Relaxed structures: Cu9Ga4 with Al on 2 of 16 Ga sites

The cell and atoms relaxed within their starting symmetry. The learned potential PET-MAD chose the sites of any additives.

The crystal (Al2Cu36Ga14), relaxed in r2SCAN:
{"group": "Cm", "cell": {"a": 12.254, "b": 12.212, "c": 8.644, "beta": 90.17}, "sites": [["Al", "4b", 0.1716, 0.3659, 0.1923], ["Cu", "2a", 0.0006, 0.5, 0.856], ["Cu", "2a", 0.0014, 0, 0.6445], ["Cu", "2a", 0.0024, 0.5, 0.1459], ["Cu", "2a", 0.1004, 0.5, 0.3983], ["Cu", "2a", 0.1709, 0, 0.1708], ["Cu", "2a", 0.1737, 0.5, 0.6735], ["Cu", "2a", 0.1846, 0.5, 0.969], ["Cu", "2a", 0.3185, 0, 0.9723], ["Cu", "2a", 0.3257, 0, 0.6748], ["Cu", "2a", 0.3326, 0.5, 0.1665], ["Cu", "2a", 0.3926, 0, 0.3946], ["Cu", "2a", 0.4995, 0.5, 0.3559], ["Cu", "4b", 0, 0.3176, 0.0298], ["Cu", "4b", 0.0001, 0.1704, 0.8294], ["Cu", "4b", 0.1436, 0.1743, 0.3162], ["Cu", "4b", 0.1737, 0.1447, 0.6835], ["Cu", "4b", 0.1769, 0.3231, 0.4982], ["Cu", "4b", 0.1772, 0.1793, 0.0021], ["Cu", "4b", 0.3219, 0.1781, 0.5], ["Cu", "4b", 0.3226, 0.3227, 0.0003], ["Cu", "4b", 0.3271, 0.3571, 0.6799], ["Cu", "4b", 0.3566, 0.3273, 0.3172], ["Cu", "4b", 0.4991, 0.1057, 0.6068], ["Cu", "4b", 0.4996, 0.1738, 0.326], ["Ga", "2a", 0.1244, 0, 0.8777], ["Ga", "2a", 0.1898, 0, 0.4669], ["Ga", "2a", 0.3048, 0.5, 0.4601], ["Ga", "2a", 0.3781, 0.5, 0.875], ["Ga", "4b", 0.0006, 0.1905, 0.5334], ["Ga", "4b", 0.0007, 0.1236, 0.1229], ["Ga", "4b", 0.1388, 0.3288, 0.8106], ["Ga", "4b", 0.3279, 0.1396, 0.1908], ["Ga", "4b", 0.3619, 0.1721, 0.8097]]}
